Relaxed structures: I4/mcm CsN3(110) on P63/mmc MoTe2(0001)

3 cells of CsN3(110) on 10 of MoTe2(0001), with [1-10] along [5-4-10]; the film is strained by +3.4% and −4.2% in the plane and −0.1% along its normal. The learned potential PET-MAD placed the film on the substrate, for up to three pairs of terminations. DFT then relaxed up to 6 Å on each side of the interface, with the rest of the substrate held and the rest of the film rigid, and the same atoms of each slab alone.

The interface (24 Cs, 40 Mo, 72 N and 80 Te atoms), relaxed in r2SCAN+rVV10:
216
Lattice="-1.7729 9.2123 0 -10.6375 -6.1415 0 0 0 60.48" pbc="T T F"
Te -8.87 -5.118 7.381
Te -10.642 -2.047 7.381
Te -7.097 -2.047 7.381
Te -3.551 -2.047 7.381
Te -8.87 1.024 7.381
Te -5.324 1.024 7.381
Te -1.778 1.024 7.381
Te -7.097 4.094 7.381
Te -3.551 4.094 7.381
Te -1.778 7.165 7.381
Mo -10.644 -4.094 9.17
Mo -7.099 -4.094 9.17
Mo -8.871 -1.023 9.17
Mo -5.326 -1.023 9.17
Mo -1.78 -1.023 9.17
Mo -10.644 2.048 9.17
Mo -7.099 2.048 9.17
Mo -3.553 2.048 9.17
Mo -5.326 5.119 9.17
Mo -1.78 5.119 9.17
Te -8.87 -5.118 10.964
Te -10.643 -2.047 10.964
Te -7.098 -2.047 10.964
Te -3.552 -2.047 10.964
Te -8.87 1.024 10.964
Te -5.325 1.024 10.964
Te -1.779 1.024 10.964
Te -7.098 4.094 10.964
Te -3.552 4.094 10.964
Te -1.779 7.165 10.964
Te -10.637 -4.094 14.442
Te -7.092 -4.094 14.442
Te -8.865 -1.024 14.442
Te -5.319 -1.024 14.442
Te -1.773 -1.024 14.442
Te -10.637 2.047 14.442
Te -7.092 2.047 14.442
Te -3.546 2.047 14.442
Te -5.319 5.118 14.442
Te -1.773 5.118 14.442
Mo -8.865 -5.118 16.237
Mo -10.637 -2.047 16.237
Mo -7.092 -2.047 16.237
Mo -3.546 -2.047 16.237
Mo -8.865 1.024 16.237
Mo -5.319 1.024 16.237
Mo -1.773 1.024 16.237
Mo -7.092 4.094 16.237
Mo -3.546 4.094 16.237
Mo -1.773 7.165 16.237
Te -10.637 -4.094 18.033
Te -7.092 -4.094 18.033
Te -8.865 -1.024 18.033
Te -5.319 -1.024 18.033
Te -1.773 -1.024 18.033
Te -10.637 2.047 18.033
Te -7.092 2.047 18.033
Te -3.546 2.047 18.033
Te -5.319 5.118 18.033
Te -1.773 5.118 18.033
Te -8.865 -5.118 21.562
Te -10.637 -2.047 21.562
Te -7.092 -2.047 21.562
Te -3.546 -2.047 21.562
Te -8.865 1.024 21.562
Te -5.319 1.024 21.562
Te -1.773 1.024 21.562
Te -7.092 4.094 21.562
Te -3.546 4.094 21.562
Te -1.773 7.165 21.562
Mo -10.637 -4.094 23.357
Mo -7.092 -4.094 23.357
Mo -8.865 -1.024 23.357
Mo -5.319 -1.024 23.357
Mo -1.773 -1.024 23.357
Mo -10.637 2.047 23.357
Mo -7.092 2.047 23.357
Mo -3.546 2.047 23.357
Mo -5.319 5.118 23.357
Mo -1.773 5.118 23.357
Te -8.865 -5.118 25.152
Te -10.637 -2.047 25.152
Te -7.092 -2.047 25.152
Te -3.546 -2.047 25.152
Te -8.865 1.024 25.152
Te -5.319 1.024 25.152
Te -1.773 1.024 25.152
Te -7.092 4.094 25.152
Te -3.546 4.094 25.152
Te -1.773 7.165 25.152
Te -10.627 -4.089 28.662
Te -8.857 -1.021 28.673
Te -5.311 -1.022 28.667
Te -10.628 2.051 28.668
Te -7.08 2.051 28.666
Te -3.535 2.05 28.671
Te -8.852 5.121 28.671
Te -5.311 5.122 28.669
Te -1.764 5.12 28.666
Te -3.538 8.188 28.671
Mo -8.861 -5.111 30.459
Mo -10.636 -2.05 30.465
Mo -7.08 -2.043 30.464
Mo -3.545 -2.046 30.466
Mo -8.852 1.032 30.462
Mo -5.314 1.022 30.462
Mo -1.753 1.028 30.461
Mo -7.079 4.094 30.466
Mo -3.537 4.104 30.462
Mo -1.762 7.163 30.462
Te -8.862 -1.015 32.244
Te -1.768 -1.02 32.245
Te -3.528 2.046 32.24
Te -10.623 2.054 32.248
Te -10.625 -4.093 32.267
Te -5.312 -1.018 32.266
Te -7.079 2.049 32.262
Te -8.855 5.117 32.252
Te -5.309 5.122 32.261
Te -1.765 5.12 32.265
Cs -7.668 -2.168 35.821
Cs -4.767 2.963 35.829
Cs -1.78 8.065 35.831
N -9.663 0.248 36.14
N -2.004 1.273 36.147
N -6.718 5.371 36.201
N -10.064 0.453 37.225
N -2.404 1.484 37.23
N -7.125 5.579 37.282
N -9.316 -5.064 37.372
N -6.36 0.055 37.376
N -3.411 5.177 37.37
N -9.705 -3.958 37.511
N -6.761 1.155 37.523
N -3.805 6.279 37.518
N -10.061 -2.845 37.632
N -4.167 7.389 37.648
N -7.13 2.263 37.652
N -10.501 0.677 38.303
N -2.839 1.712 38.31
N -7.568 5.807 38.357
Cs -8.199 -1.305 39.685
Cs -4.381 -0.788 39.735
Cs -0.521 -0.277 39.683
Cs -9.114 3.293 39.736
Cs -5.246 3.815 39.686
Cs -1.424 4.324 39.716
N -9.678 -3.87 40.835
N -6.723 1.248 40.835
N -3.768 6.365 40.835
N -9.679 -3.871 42.019
N -5.84 -3.365 42.02
N -6.382 -2.314 42.02
N -10.024 -0.322 42.02
N -10.567 0.729 42.02
N -2.342 0.702 42.02
N -6.724 1.247 42.019
N -11.11 1.78 42.02
N -2.885 1.753 42.02
N -3.428 2.804 42.02
N -7.069 4.796 42.02
N -3.769 6.364 42.019
N -9.68 -3.873 43.203
N -6.725 1.245 43.203
N -3.771 6.363 43.203
Cs -4.357 -0.802 44.229
Cs -9.085 3.292 44.229
Cs -1.402 4.316 44.229
Cs -8.2 -1.315 44.405
Cs -0.517 -0.291 44.405
Cs -5.245 3.803 44.405
N -5.837 -3.359 45.426
N -10.564 0.736 45.426
N -2.882 1.759 45.426
N -9.138 -4.928 46.61
N -9.681 -3.877 46.611
N -5.838 -3.36 46.61
N -10.224 -2.826 46.611
N -6.183 0.19 46.61
N -10.566 0.735 46.61
N -6.726 1.241 46.611
N -2.883 1.758 46.61
N -7.269 2.292 46.611
N -3.228 5.308 46.61
N -3.771 6.359 46.611
N -4.314 7.41 46.611
N -5.839 -3.361 47.793
N -10.567 0.733 47.793
N -2.884 1.757 47.793
Cs -8.17 -1.292 48.926
Cs -0.487 -0.268 48.926
Cs -5.215 3.826 48.926
Cs -4.366 -0.807 48.964
Cs -9.093 3.287 48.964
Cs -1.411 4.311 48.964
N -9.637 -3.821 50.276
N -6.682 1.297 50.276
N -3.727 6.415 50.276
N -10.225 -0.29 51.04
N -2.542 0.734 51.04
N -7.27 4.828 51.04
N -5.832 -3.269 51.187
N -10.559 0.825 51.187
N -2.877 1.849 51.187
N -6.196 -2.161 51.345
N -10.924 1.934 51.345
N -3.241 2.958 51.345
N -10.077 -3.61 51.354
N -7.122 1.508 51.354
N -4.167 6.626 51.354
N -10.495 -3.411 52.43
N -7.541 1.707 52.43
N -4.586 6.825 52.43
Cs -4.832 -0.03 53.018
Cs -9.559 4.065 53.018
Cs -1.877 5.088 53.018

The strained slab of I4/mcm CsN3(110) alone (24 Cs and 72 N atoms), relaxed in r2SCAN+rVV10:
96
Lattice="-1.7729 9.2123 0 -10.6375 -6.1415 0 0 0 30.72" pbc="T T F"
Cs -8.667 -0.545 6.774
Cs -0.985 0.478 6.774
Cs -5.712 4.573 6.774
N -6.662 -2.923 7.236
N -11.389 1.171 7.235
N -3.707 2.195 7.235
N -6.244 -3.132 8.312
N -10.972 0.962 8.312
N -3.289 1.986 8.312
N -10.032 -2.7 8.352
N -7.077 2.418 8.352
N -4.122 7.536 8.352
N -9.66 -3.808 8.515
N -6.704 1.31 8.515
N -3.75 6.428 8.515
N -9.316 -4.922 8.66
N -6.36 0.197 8.66
N -3.406 5.314 8.66
N -10.524 0.737 9.385
N -2.841 1.761 9.386
N -7.569 5.855 9.386
Cs -8.186 -1.366 10.717
Cs -5.231 3.752 10.717
Cs -2.276 8.87 10.717
Cs -4.324 -0.824 10.758
Cs -9.052 3.27 10.757
Cs -1.369 4.294 10.757
N -9.671 -3.904 11.88
N -6.716 1.214 11.88
N -3.761 6.332 11.88
N -9.672 -3.905 13.064
N -6.375 -2.348 13.065
N -10.017 -0.356 13.065
N -10.56 0.695 13.065
N -2.334 0.668 13.065
N -6.717 1.213 13.064
N -11.103 1.746 13.065
N -2.878 1.719 13.065
N -3.42 2.77 13.065
N -7.062 4.762 13.065
N -7.605 5.813 13.065
N -3.762 6.33 13.064
N -9.673 -3.907 14.247
N -6.718 1.211 14.247
N -3.763 6.329 14.247
Cs -4.35 -0.836 15.273
Cs -9.078 3.258 15.273
Cs -1.395 4.282 15.273
Cs -8.192 -1.349 15.449
Cs -5.237 3.769 15.449
Cs -2.283 8.887 15.449
N -10.557 0.702 16.47
N -2.875 1.725 16.47
N -7.602 5.82 16.47
N -9.131 -4.962 17.655
N -9.674 -3.911 17.656
N -10.217 -2.86 17.656
N -6.176 0.156 17.655
N -10.558 0.701 17.654
N -6.719 1.207 17.656
N -2.876 1.724 17.654
N -7.262 2.258 17.656
N -3.221 5.274 17.655
N -7.604 5.819 17.654
N -3.764 6.325 17.656
N -4.307 7.376 17.656
N -10.56 0.699 18.838
N -2.877 1.723 18.838
N -7.605 5.817 18.838
Cs -8.162 -1.326 19.971
Cs -4.359 -0.841 20.008
Cs -9.086 3.253 20.008
Cs -5.208 3.792 19.971
Cs -1.404 4.277 20.008
Cs -2.253 8.91 19.971
N -9.63 -3.855 21.321
N -6.675 1.263 21.321
N -3.72 6.381 21.321
N -10.218 -0.324 22.085
N -2.535 0.7 22.085
N -7.263 4.794 22.085
N -5.824 -3.303 22.232
N -10.552 0.791 22.232
N -2.869 1.815 22.232
N -10.07 -3.644 22.399
N -6.189 -2.195 22.39
N -7.115 1.474 22.399
N -10.916 1.9 22.39
N -3.234 2.924 22.39
N -4.16 6.592 22.399
N -10.488 -3.445 23.475
N -7.533 1.673 23.475
N -4.579 6.791 23.475
Cs -4.825 -0.064 24.062
Cs -9.552 4.031 24.062
Cs -1.87 5.054 24.062
